Relaxed structures: Pm-3m YPd3(111) on R-3m RbErO2(0001)

2 cells of YPd3(111) on 6 of RbErO2(0001), with [10-1] along [1-100]; the film is strained by +2.7% and +2.7% in the plane and −2.0% along its normal. The learned potential PET-MAD placed the film on the substrate, for up to three pairs of terminations. DFT then relaxed up to 6 Å on each side of the interface, with the rest of the substrate held and the rest of the film rigid, and the same atoms of each slab alone.

The interface (18 Er, 36 O, 30 Pd, 18 Rb and 10 Y atoms), relaxed in r2SCAN+rVV10:
112
Lattice="-5.1371 -2.9659 0 5.1371 -8.8978 0 0 0 44.8" pbc="T T F"
Rb 1.585 -8.973 6.605
Rb -0.128 -6.007 6.605
Rb -1.84 -3.042 6.605
O 3.359 -9.922 8.45
O 1.646 -6.956 8.45
O -0.066 -3.99 8.45
O 0.041 -9.859 8.557
O -1.671 -6.893 8.557
O -3.384 -3.927 8.557
Er 3.43 -7.903 9.555
Er 1.718 -4.937 9.555
Er 0.005 -1.972 9.555
Er 1.698 -10.881 9.703
Er -0.014 -7.915 9.703
Er -1.727 -4.949 9.703
O 1.734 -8.881 10.838
O 5.099 -8.917 10.786
O 3.386 -5.951 10.786
O 0.021 -5.915 10.838
O 1.674 -2.985 10.786
O -1.691 -2.95 10.838
Rb 0 -9.886 12.888
Rb -1.712 -6.921 12.888
Rb 1.712 -6.92 12.888
Rb -3.425 -3.955 12.888
Rb 0 -3.955 12.888
Rb -1.712 -0.989 12.888
O 0 -7.909 14.991
O 3.425 -7.909 14.991
O -1.712 -4.943 14.991
O 1.712 -4.943 14.991
O -3.425 -1.977 14.991
O 0 -1.977 14.991
Er 1.712 -8.898 16.122
Er 0 -5.932 16.122
Er 3.425 -5.932 16.122
Er -1.712 -2.966 16.122
Er 1.712 -2.966 16.122
Er 0 0 16.122
O 0 -9.886 17.252
O -1.712 -6.921 17.252
O 1.712 -6.92 17.252
O -3.425 -3.955 17.252
O 0 -3.955 17.252
O -1.712 -0.989 17.252
Rb 0 -7.909 19.355
Rb 3.425 -7.909 19.355
Rb -1.712 -4.943 19.355
Rb 1.712 -4.943 19.355
Rb -3.425 -1.977 19.355
Rb 0 -1.977 19.355
O 1.691 -8.912 21.398
O -0.028 -5.94 21.415
O -1.733 -2.987 21.417
O -1.678 -8.87 21.457
O -3.396 -5.916 21.477
O -5.095 -2.953 21.459
Er 1.72 -6.908 22.508
Er -1.696 -0.991 22.512
Er 0.007 -3.951 22.55
Er -0.001 -9.888 22.654
Er -1.723 -6.928 22.664
Er -3.437 -3.963 22.666
O 3.387 -7.931 23.585
O 1.67 -4.979 23.629
O -0.053 -2.001 23.634
O 1.778 -10.828 23.712
O 0.076 -7.879 23.709
O -1.661 -4.914 23.727
Rb 1.953 -8.76 25.545
Rb 0.063 -5.914 25.643
Rb -1.679 -2.934 25.655
Pd -1.006 -7.543 29.015
Pd 4.119 -7.52 29.015
Pd 1.597 -6.044 29.02
Pd -0.996 -4.531 29.007
Pd -3.543 -3.071 29.009
Y 1.582 -3.063 28.995
Pd -1.011 -1.604 29.012
Y 1.551 -9.015 29.114
Pd -0.155 -9.008 31.294
Pd 2.43 -7.521 31.293
Y -0.142 -6.035 31.266
Pd -2.712 -4.566 31.27
Pd 2.416 -4.533 31.271
Pd -0.123 -3.073 31.27
Pd -2.707 -1.597 31.292
Y -0.138 -0.114 31.267
Pd 0.715 -10.489 33.58
Pd 3.284 -9.006 33.58
Pd 0.716 -7.523 33.58
Pd -1.853 -6.04 33.58
Y 3.284 -6.04 33.58
Pd 0.716 -4.557 33.58
Y -1.853 -3.074 33.58
Pd 0.716 -1.591 33.58
Y 1.567 -9.005 35.88
Pd -0.991 -7.506 35.877
Pd 4.148 -7.538 35.877
Pd 1.557 -6.037 35.877
Pd -0.989 -4.572 35.877
Pd -3.58 -3.072 35.877
Y 1.567 -3.073 35.88
Pd -0.991 -1.574 35.877
Pd -0.154 -9.003 38.122
Pd 2.432 -7.516 38.122
Pd 2.432 -4.561 38.121
Pd -2.705 -4.55 38.122
Pd -0.154 -3.071 38.122
Pd -2.705 -1.595 38.121
Y -0.138 -6.036 38.169
Y -0.138 -0.104 38.169

The strained slab of Pm-3m YPd3(111) alone (30 Pd and 10 Y atoms), relaxed in r2SCAN+rVV10:
40
Lattice="-5.1371 -2.9659 0 5.1371 -8.8978 0 0 0 22.4" pbc="T T F"
Y 1.583 -9.006 6.619
Y 1.586 -3.072 6.619
Pd -0.996 -7.542 6.662
Pd 4.141 -7.504 6.661
Pd 1.602 -6.04 6.662
Pd -0.997 -4.539 6.662
Pd -3.534 -3.075 6.662
Pd -0.995 -1.61 6.662
Pd -0.115 -9.007 8.899
Pd 2.431 -7.536 8.898
Y -0.131 -6.04 8.899
Pd -2.706 -4.57 8.899
Pd 2.428 -4.539 8.899
Pd -0.115 -3.075 8.898
Pd -2.709 -1.573 8.898
Y -0.131 -0.108 8.898
Pd 0.726 -10.488 11.2
Pd 3.294 -9.005 11.2
Pd 0.725 -7.522 11.2
Pd -1.843 -6.039 11.2
Y 3.294 -6.039 11.2
Pd 0.725 -4.556 11.2
Y -1.843 -3.073 11.2
Pd 0.725 -1.59 11.2
Y 1.577 -9.004 13.501
Pd -0.981 -7.505 13.498
Pd 4.158 -7.537 13.498
Pd 1.567 -6.036 13.497
Pd -0.979 -4.571 13.498
Pd -3.57 -3.07 13.497
Y 1.577 -3.072 13.501
Pd -0.981 -1.573 13.498
Pd -0.144 -9.002 15.742
Pd 2.442 -7.514 15.742
Pd 2.442 -4.559 15.742
Pd -2.695 -4.548 15.742
Pd -0.144 -3.07 15.742
Pd -2.695 -1.594 15.742
Y -0.128 -6.035 15.79
Y -0.128 -0.103 15.79
